Relaxed point defects in BeCdGe2As4 (I-4)

Each is one defect in a periodic cell, named by the atoms that it adds and removes. Nearby atoms may have rearranged, and its site needn't be the most stable one. Unless it was free, the lattice is the bulk crystal's, which may come from another functional.

One interstitial Cd atom (As24Be6Cd7Ge12, charge +2), loosely relaxed in r2SCAN:
49
Lattice="2.8302 -8.4907 -5.6013 2.8302 8.4907 -5.6013 8.4907 -2.8302 5.6013" pbc="T T T"
Cd 5.734 -2.786 -8.377
Ge 8.48 0.002 -8.399
As 7.182 -4.271 -6.878
As 9.715 -1.464 -6.913
As 7.251 1.475 -6.923
As 4.12 4.267 -6.9
As 4.129 -1.266 -6.79
Ge 5.649 -5.695 -5.594
Be 8.378 -2.805 -5.636
Be 14.136 -2.828 -5.594
Be 2.954 2.798 -5.641
Be 2.846 -2.834 -5.536
Ge 11.159 -0.047 -5.546
Ge 5.792 0.085 -5.544
As 9.909 -4.051 -4.379
As 7.078 -7.252 -4.329
As 4.28 -4.11 -4.316
As 7.087 -1.555 -4.292
As 12.732 -1.5 -4.346
As 4.271 1.542 -4.306
As 9.866 1.593 -4.306
As 7.048 4.121 -4.338
As 4.241 7.238 -4.332
Cd 8.423 -5.718 -2.777
Cd 11.323 -5.669 -2.843
Cd 2.824 -5.628 -2.816
Ge 5.67 -2.835 -2.782
Ge 11.33 -2.677 -2.78
Cd 2.883 -0.057 -2.828
Cd 8.469 0.029 -2.802
Ge 5.644 2.866 -2.811
Cd 8.465 5.652 -2.829
As 6.96 -4.242 -1.288
As 4.41 -1.421 -1.28
As 10.013 -1.339 -1.267
As 1.331 1.323 -1.285
As 6.879 1.409 -1.327
As 10.073 4.286 -1.345
As 10.043 -7.232 -1.187
Ge 8.493 2.833 -0.194
Be 5.662 -5.617 -0.001
Ge 2.825 -2.808 -0.011
Ge 8.505 -2.832 -0.01
Be 5.668 -0.01 0.009
As 9.916 1.211 1.218
As 9.907 -4.392 1.272
As 7.063 -1.315 1.258
Ge 8.504 -5.658 2.792
Ge 8.499 -0.165 2.818

One interstitial Cd atom (As24Be6Cd7Ge12), loosely relaxed in r2SCAN:
49
Lattice="2.8302 -8.4907 -5.6013 2.8302 8.4907 -5.6013 8.4907 -2.8302 5.6013" pbc="T T T"
Cd 5.615 -2.917 -8.433
Cd 5.636 2.883 -8.365
Ge 8.475 0.004 -8.326
As 7.231 -4.213 -6.874
As 4.127 -1.415 -6.946
As 7.194 1.454 -6.866
As 4.01 4.242 -6.874
As 9.764 -1.383 -6.825
Be 2.878 -2.825 -5.67
Ge 5.683 -5.599 -5.581
Be 8.466 -2.816 -5.57
Ge 5.616 0.021 -5.625
Ge 5.579 5.603 -5.573
Be 2.936 -8.412 -5.457
Be 8.437 2.834 -5.528
As 9.978 -4.063 -4.425
As 4.157 1.558 -4.374
As 7.038 -7.212 -4.29
As 4.214 -4.082 -4.321
As 7.017 -1.551 -4.348
As 12.73 -1.508 -4.29
As 9.916 1.629 -4.27
As 7.002 4.078 -4.257
As 4.249 7.19 -4.236
Cd 8.493 -0.025 -2.876
Ge 5.591 -2.784 -2.801
Ge 11.313 -2.829 -2.811
Cd 2.789 -0.004 -2.843
Ge 5.541 2.787 -2.802
Cd 8.41 5.697 -2.812
Cd 8.367 -5.479 -2.654
As 6.739 1.227 -1.453
As 10.394 4.66 -1.495
As 10.077 -7.088 -1.316
As 4.233 -1.475 -1.291
As 10.002 -1.423 -1.335
As 6.804 -4.172 -1.213
As 1.355 1.358 -1.175
Ge 8.779 3.065 -0.45
Be 5.496 -0.098 -0.08
Ge 8.488 -8.434 0.031
Ge 8.487 -2.83 -0.018
Be 11.237 -0.038 -0.025
As 9.974 -4.403 1.17
Cd 7.068 1.632 1.177
As 7.044 -1.299 1.254
As 9.847 1.221 1.252
Ge 8.579 -5.553 2.775
Ge 8.568 -0.143 2.872

One interstitial Cd atom (As24Be6Cd7Ge12, charge +1, atomic moments summing to 0.6 μB), relaxed in r2SCAN:
49
Lattice="2.8302 -8.4907 -5.6013 2.8302 8.4907 -5.6013 8.4907 -2.8302 5.6013" pbc="T T T"
Be 5.714 0.033 -11.115
Cd 5.623 -2.881 -8.427
Cd 5.63 2.847 -8.393
Ge 8.46 -0.02 -8.343
As 7.202 -4.226 -6.883
As 4.117 -1.415 -6.934
As 7.196 1.445 -6.888
As 4.059 4.264 -6.902
As 9.749 -1.414 -6.848
Be 2.867 -2.814 -5.655
Ge 5.663 -5.612 -5.579
Be 8.445 -2.827 -5.578
Ge 5.627 0.022 -5.633
Ge 11.306 0.017 -5.592
Ge 5.615 5.666 -5.613
Be 8.436 2.824 -5.548
As 9.918 -4.089 -4.364
As 4.197 1.571 -4.369
As 7.02 -7.222 -4.297
As 4.204 -4.092 -4.321
As 7.022 -1.546 -4.347
As 12.719 -1.541 -4.314
As 9.914 1.596 -4.315
As 7.011 4.112 -4.315
As 4.237 7.194 -4.274
Cd 2.808 0.011 -2.869
Cd 8.513 -0.042 -2.885
Ge 5.594 -2.782 -2.819
Ge 11.315 -2.83 -2.804
Ge 5.575 2.846 -2.828
Cd 8.399 5.692 -2.833
Cd 8.285 -5.508 -2.584
As 10.259 4.507 -1.475
As 6.926 1.412 -1.435
As 10.075 -7.102 -1.303
As 4.304 -1.402 -1.321
As 10.033 -1.405 -1.326
As 6.784 -4.13 -1.184
As 1.362 1.337 -1.184
Ge 8.672 3.029 -0.283
Be 5.592 -0.041 -0.087
Ge 8.51 -2.815 -0.026
Be 11.284 0 -0.033
As 9.951 -4.391 1.191
As 9.869 1.254 1.244
As 7.078 -1.305 1.283
Cd 6.992 1.57 1.337
Ge 8.555 -5.606 2.745
Ge 8.6 -0.138 2.881
